Relaxed structures from a DFT study of interstitial O at the Σ3 (112)[1-10] symmetric tilt grain boundary in CsCl-type RuAl

They can include metastable forms and reference structures, such as a clean host or a free molecule. Learned potentials proposed many of the starting structures, and made any amorphous part.

A bicrystal and its third vector (Al88ORu88), relaxed in r2SCAN:
177
Lattice="8.4373 5.1668 0 -8.4373 5.1668 0 0 0 27.1135" pbc="T T T"
Al 1.054 0.951 0
Ru -3.164 3.516 0
Ru 1.054 3.516 0
Ru 5.273 3.516 0
Al -3.162 6.118 0
Al 1.054 6.118 0
Al 5.27 6.118 0
Ru 1.054 8.683 0
Ru -5.272 5.133 1.255
Ru -1.054 5.133 1.256
Ru 3.163 5.133 1.257
Ru 7.381 5.133 1.255
Al -1.055 2.571 1.363
Al 3.164 2.571 1.363
Al -1.055 7.737 1.362
Al 3.164 7.737 1.362
Ru 1.054 1.68 2.455
Al -3.164 4.268 2.518
Al 1.054 4.269 2.518
Al 5.272 4.269 2.518
Ru -3.164 6.847 2.456
Ru 1.054 6.847 2.457
Ru 5.273 6.847 2.456
Al 1.054 9.436 2.516
Al -1.056 0.877 3.745
Ru -5.275 3.454 3.736
Ru -1.055 3.455 3.739
Ru 3.164 3.455 3.739
Al -5.272 6.044 3.745
Al -1.055 6.044 3.746
Al 3.164 6.044 3.746
Ru -1.054 8.621 3.736
Al -3.167 2.573 4.922
Al 1.054 2.572 4.92
Ru -7.383 5.163 4.928
Ru -3.164 5.163 4.932
Ru 1.055 5.164 4.933
Ru 5.273 5.164 4.932
Al -3.163 7.739 4.922
Al 1.054 7.739 4.924
Ru -1.057 1.739 6.166
Al -5.274 4.322 6.165
Al -1.054 4.324 6.172
Al 3.164 4.324 6.172
Ru -5.273 6.906 6.166
Ru -1.055 6.905 6.17
Ru 3.162 6.904 6.171
Al -1.053 9.489 6.165
Al 1.054 0.851 7.354
Ru -3.166 3.437 7.367
Ru 1.055 3.433 7.365
Ru 5.276 3.438 7.367
Al -3.165 6.02 7.365
Al 1.054 6.015 7.369
Al 5.273 6.02 7.366
Ru 1.055 8.602 7.369
Al -1.059 2.602 8.611
Al 3.169 2.602 8.611
Ru -5.278 5.177 8.593
Ru -1.062 5.177 8.607
Ru 3.17 5.177 8.607
Ru 7.386 5.177 8.593
Al -1.053 7.768 8.616
Al 3.163 7.768 8.616
Ru 1.055 1.72 9.789
Al -3.181 4.303 9.79
Al 1.054 4.323 9.772
Al 5.289 4.303 9.79
Ru -3.159 6.893 9.802
Ru 1.055 6.893 9.801
Ru 5.269 6.893 9.802
Al 1.054 9.469 9.798
Al -1.062 0.903 10.995
Al -5.265 6.07 10.996
Al -1.055 6.071 11.026
Al 3.165 6.071 11.027
Ru -5.277 3.487 11.082
Ru -1.089 3.495 11.083
Ru 3.198 3.495 11.082
Ru -1.051 8.654 11.082
Al 1.054 2.766 12
Al -3.178 2.593 12.19
Al -3.15 7.76 12.19
Al 1.054 7.781 12.189
Ru -7.382 5.172 12.252
Ru -3.172 5.204 12.292
Ru 1.055 5.234 12.299
Ru 5.283 5.204 12.292
Ru -1.144 1.609 13.555
O 1.056 1.85 13.555
Al -5.268 4.181 13.556
Al -1.086 4.246 13.556
Al 3.195 4.246 13.555
Ru -5.184 6.775 13.556
Ru -1.049 6.821 13.556
Ru 3.158 6.821 13.556
Al -1.06 9.348 13.556
Ru -3.174 5.205 14.82
Ru 1.054 5.234 14.814
Ru 5.281 5.205 14.82
Al -3.177 2.594 14.922
Ru -7.383 5.172 14.86
Al -3.15 7.761 14.921
Al 1.055 7.781 14.922
Al 1.055 2.766 15.111
Ru -5.277 3.488 16.029
Ru -1.088 3.495 16.029
Ru 3.198 3.496 16.028
Ru -1.051 8.655 16.029
Al -1.063 0.903 16.117
Al -5.267 6.07 16.117
Al -1.056 6.071 16.086
Al 3.164 6.072 16.086
Ru 1.054 1.721 17.323
Al -3.18 4.304 17.323
Al 1.055 4.324 17.34
Al 5.291 4.304 17.323
Ru -3.16 6.894 17.309
Ru 1.054 6.894 17.31
Ru 5.268 6.894 17.309
Al 1.055 9.47 17.314
Al -1.06 2.603 18.501
Al 3.168 2.603 18.501
Ru -5.277 5.178 18.519
Ru -1.061 5.178 18.505
Ru 3.171 5.178 18.505
Ru 7.387 5.178 18.519
Al -1.054 7.769 18.496
Al 3.163 7.768 18.496
Ru -3.167 3.438 19.745
Ru 1.054 3.433 19.747
Ru 5.275 3.438 19.745
Al -3.164 6.02 19.747
Al 1.055 6.015 19.744
Al 5.274 6.021 19.747
Ru 1.054 8.602 19.743
Al 1.055 0.851 19.759
Ru -1.056 1.74 20.947
Al -5.275 4.322 20.947
Al -1.055 4.324 20.941
Al 3.163 4.324 20.941
Ru -5.271 6.906 20.947
Ru -1.053 6.905 20.943
Ru 3.163 6.905 20.943
Al -1.054 9.489 20.948
Al -3.165 2.572 22.191
Al 1.055 2.572 22.193
Ru -7.383 5.163 22.186
Ru -3.164 5.163 22.18
Ru 1.054 5.164 22.181
Ru 5.272 5.163 22.18
Al -3.162 7.739 22.191
Al 1.055 7.739 22.189
Al -1.057 0.876 23.368
Ru -5.274 3.454 23.378
Ru -1.055 3.454 23.375
Ru 3.164 3.454 23.375
Al -5.273 6.043 23.368
Al -1.055 6.043 23.367
Al 3.163 6.043 23.367
Ru -1.054 8.62 23.378
Al -3.163 4.268 24.595
Al 1.055 4.268 24.595
Al 5.273 4.268 24.595
Al 1.055 9.435 24.598
Ru 1.054 1.679 24.659
Ru -3.164 6.846 24.658
Ru 1.054 6.846 24.658
Ru 5.273 6.846 24.658
Al -1.055 2.571 25.75
Al 3.164 2.571 25.75
Al -1.055 7.737 25.752
Al 3.164 7.737 25.752
Ru -5.272 5.133 25.859
Ru -1.054 5.133 25.857
Ru 3.163 5.133 25.857
Ru 7.381 5.133 25.859

A bicrystal and its third vector (Al44ORu44), relaxed in r2SCAN:
89
Lattice="4.2186 5.1668 0.0003 -4.2186 5.1668 0.0003 0 0.0014 27.1524" pbc="T T T"
Ru 1.055 3.516 0.001
Al -3.164 6.118 0.002
Al 1.055 6.119 0.001
Ru 1.055 8.683 0.001
Ru -1.054 5.136 1.257
Ru 3.163 5.136 1.257
Al -1.055 2.572 1.363
Al -1.054 7.739 1.363
Ru 1.055 1.681 2.456
Al -3.164 4.269 2.516
Al 1.055 4.269 2.518
Ru 1.055 6.847 2.457
Ru -1.055 3.455 3.739
Al -1.055 6.044 3.746
Al 3.164 6.044 3.746
Ru -1.054 8.621 3.739
Al 1.055 2.572 4.922
Ru -3.164 5.162 4.93
Ru 1.055 5.162 4.931
Al 1.055 7.738 4.925
Ru -1.054 1.738 6.17
Al -1.055 4.322 6.169
Al 3.164 4.322 6.17
Ru -1.055 6.905 6.17
Ru 1.055 3.433 7.367
Al -3.164 6.015 7.362
Al 1.055 6.015 7.363
Ru 1.055 8.599 7.371
Al -1.05 2.599 8.616
Ru -1.055 5.175 8.599
Ru 3.164 5.175 8.599
Al -1.06 7.766 8.617
Ru 1.055 1.719 9.803
Al -3.164 4.313 9.79
Al 1.055 4.317 9.786
Ru 1.055 6.897 9.797
Al -1.044 6.065 11.006
Al 3.153 6.065 11.006
Ru -1.091 3.483 11.089
Ru -1.018 8.65 11.089
Al 1.054 2.76 12.014
Al 1.055 7.758 12.218
Ru -3.164 5.164 12.273
Ru 1.055 5.229 12.302
Ru -1.127 1.599 13.577
O 1.055 1.842 13.579
Al -1.053 4.199 13.577
Al 3.162 4.199 13.577
Ru -0.983 6.766 13.578
Ru -3.164 5.167 14.882
Ru 1.055 5.23 14.853
Al 1.055 7.76 14.937
Al 1.055 2.762 15.141
Ru -1.091 3.485 16.066
Al -1.044 6.066 16.15
Al 3.153 6.066 16.15
Ru -1.018 8.651 16.066
Ru 1.055 1.721 17.352
Al -3.164 4.315 17.364
Al 1.054 4.318 17.369
Ru 1.055 6.899 17.358
Al -1.05 2.601 18.539
Al -1.06 7.768 18.539
Ru -1.055 5.176 18.557
Ru 3.164 5.176 18.556
Ru 1.055 3.435 19.788
Al -3.164 6.016 19.793
Al 1.055 6.017 19.792
Ru 1.055 8.601 19.784
Ru -1.055 1.739 20.985
Al -1.055 4.323 20.985
Al 3.164 4.323 20.986
Ru -1.055 6.906 20.985
Al 1.055 2.573 22.233
Ru -3.164 5.164 22.225
Ru 1.055 5.164 22.224
Al 1.055 7.74 22.231
Ru -1.055 3.456 23.416
Al -1.055 6.046 23.409
Al 3.164 6.046 23.409
Ru -1.054 8.623 23.417
Al -3.164 4.271 24.638
Al 1.055 4.271 24.637
Ru 1.055 1.683 24.699
Ru 1.055 6.849 24.698
Al -1.055 2.574 25.792
Al -1.054 7.741 25.793
Ru -1.054 5.137 25.898
Ru 3.163 5.137 25.898

A bicrystal and its third vector (Al22ORu22), relaxed in r2SCAN:
45
Lattice="4.2186 0 0 0 5.1668 0.0007 0 0.0038 27.2617" pbc="T T T"
Al 1.055 0.954 0
Ru 1.055 3.52 0
Ru 3.164 5.14 1.257
Al 3.164 2.578 1.361
Ru 1.054 1.684 2.457
Al 1.055 4.272 2.513
Al 3.164 0.884 3.746
Ru 3.164 3.461 3.738
Al 1.054 2.574 4.922
Ru 1.054 5.165 4.928
Ru 3.164 1.74 6.172
Al 3.164 4.324 6.167
Al 1.054 0.849 7.359
Ru 1.054 3.434 7.367
Ru 3.164 0.007 8.594
Al 3.164 2.599 8.619
Ru 1.054 1.727 9.798
Al 1.054 4.327 9.791
Al 3.164 0.896 11.011
Ru 3.164 3.488 11.088
Al 1.054 2.737 12.029
Ru 1.055 0.005 12.307
Ru 3.164 1.543 13.63
O 1.054 1.923 13.633
Al 3.164 4.189 13.63
Ru 1.055 0.01 14.953
Al 1.055 2.742 15.234
Ru 3.164 3.492 16.174
Al 3.164 0.9 16.251
Ru 1.055 1.731 17.464
Al 1.055 4.331 17.47
Al 3.164 2.603 18.643
Ru 3.164 0.011 18.668
Al 1.055 0.853 19.903
Ru 1.055 3.438 19.895
Ru 3.164 1.744 21.09
Al 3.164 4.328 21.095
Ru 1.055 0.003 22.333
Al 1.055 2.579 22.34
Al 3.164 0.889 23.516
Ru 3.164 3.465 23.524
Al 1.055 4.277 24.749
Ru 1.055 1.689 24.805
Al 3.164 2.582 25.901
Ru 3.164 5.145 26.005
